Relaxed structures from a DFT study of Zn on Sn's site next to a vacancy of O in SnO2 (P42/mnm)

They can include metastable forms, forms that only their symmetry keeps from distorting, and reference structures, such as a clean host or a free molecule. Many lattices were held, and may come from another functional. Learned potentials proposed many of the starting structures, and made any amorphous part.

A supercell with the defect (79 O, 39 Sn and 1 Zn atoms), relaxed in r2SCAN:
119
Lattice="9.5191 -4.7596 -6.4013 -4.7596 -9.5191 6.4013 -9.5191 4.7596 -6.4013" pbc="T T T"
O 0.915 -0.902 -11.202
O 1.457 -3.289 -9.609
O -1.465 -1.425 -9.606
O -3.301 1.44 -9.595
O -3.828 -5.679 -8.004
O -0.909 -3.842 -8.003
O 3.817 -3.832 -7.97
Sn -2.321 -2.428 -8.003
Sn 2.318 -2.402 -7.967
O -3.818 -0.944 -7.969
O 0.91 -0.9 -8.003
O -5.712 0.925 -8.037
Zn 0.144 -4.898 -6.525
O -3.308 -8.068 -6.416
O -1.456 -6.176 -6.373
O 3.313 -6.23 -6.398
Sn -4.735 -4.794 -6.39
Sn 4.765 -4.781 -6.403
O 1.402 -3.287 -6.37
O 6.213 -3.317 -6.409
O -6.187 -1.472 -6.39
O -1.429 -1.491 -6.35
Sn -4.812 0.05 -6.427
O -8.067 1.469 -6.402
O -3.322 1.466 -6.403
O -3.249 -3.332 -6.347
O -5.693 -8.59 -4.806
O -0.92 -8.603 -4.791
O 3.828 -8.583 -4.796
Sn -7.153 -7.148 -4.803
Sn -2.349 -7.131 -4.829
Sn 2.354 -7.116 -4.803
Sn 7.154 -7.139 -4.802
O -3.842 -5.712 -4.787
O 5.698 -5.698 -4.811
O 0.883 -5.639 -4.783
O 3.849 -3.858 -4.79
O -5.647 -3.825 -4.808
Sn -7.138 -2.384 -4.793
Sn 2.375 -2.413 -4.829
Sn -2.537 -2.215 -4.813
O -8.587 -0.926 -4.783
O 0.95 -0.899 -4.796
O -3.899 -0.817 -4.798
O -5.716 0.958 -4.808
Sn -7.152 2.416 -4.789
O -3.219 -3.353 -3.262
O -1.4 -1.529 -3.264
O -1.467 -10.974 -3.167
Sn -4.762 -9.494 -3.2
Sn -0.008 -9.529 -3.191
Sn 4.774 -9.524 -3.21
O -3.286 -8.042 -3.207
O 1.445 -8.049 -3.187
O 6.202 -8.048 -3.207
O -6.223 -6.22 -3.202
O -1.453 -6.151 -3.213
O 3.293 -6.214 -3.185
Sn -9.524 -4.772 -3.204
Sn -4.764 -4.774 -3.207
Sn 4.786 -4.793 -3.198
O -8.02 -3.368 -3.217
O 1.387 -3.298 -3.216
O -10.976 -1.45 -3.214
O -6.167 -1.481 -3.217
Sn -9.515 0.005 -3.152
Sn -4.82 0.058 -3.179
O -3.326 1.472 -3.2
Sn 0.164 -4.92 -3.087
O -8.541 -0.975 -1.691
Sn 2.376 -11.9 -1.602
O 0.937 -10.432 -1.598
O -5.689 -8.591 -1.584
O -0.911 -8.563 -1.599
O 3.878 -8.611 -1.587
Sn 2.429 -7.197 -1.576
Sn -7.144 -7.138 -1.598
Sn -2.38 -7.124 -1.599
O -8.605 -5.697 -1.6
O -3.831 -5.671 -1.603
O -0.879 -3.876 -1.624
O -10.437 -3.84 -1.607
O -5.656 -3.819 -1.613
Sn -7.14 -2.384 -1.615
Sn -2.346 -2.402 -1.618
Sn 2.362 -2.364 -1.606
Sn -11.848 -2.334 -1.575
O -3.817 -0.933 -1.634
O 0.904 -0.93 -1.61
O 0.988 -5.74 -1.481
Sn 4.757 -14.264 -0.008
O -1.453 -10.966 -0.008
O 3.305 -10.985 0
Sn -4.744 -9.514 0.009
Sn -0.005 -9.523 0.002
O 1.488 -8.104 0.017
O -3.304 -8.048 0.003
O -10.981 -6.205 -0.006
O -6.218 -6.207 -0.001
O -1.454 -6.204 0.003
Sn -9.517 -4.753 -0.001
Sn -4.765 -4.745 0.002
O -8.054 -3.312 0.004
O -3.279 -3.313 -0.018
O -1.436 -1.47 -0.019
Sn 0.002 -4.751 0.054
O 0.907 -10.47 1.6
O -5.708 -8.606 1.601
O -0.919 -8.592 1.601
Sn -7.147 -7.13 1.6
Sn -2.375 -7.138 1.61
O -8.601 -5.683 1.604
O -3.835 -5.682 1.589
O -0.92 -3.826 1.62
O -1.476 -10.992 3.187
Sn -4.733 -9.499 3.191
O -3.299 -8.04 3.221
O -6.211 -6.215 3.2
O -5.713 -8.622 4.78
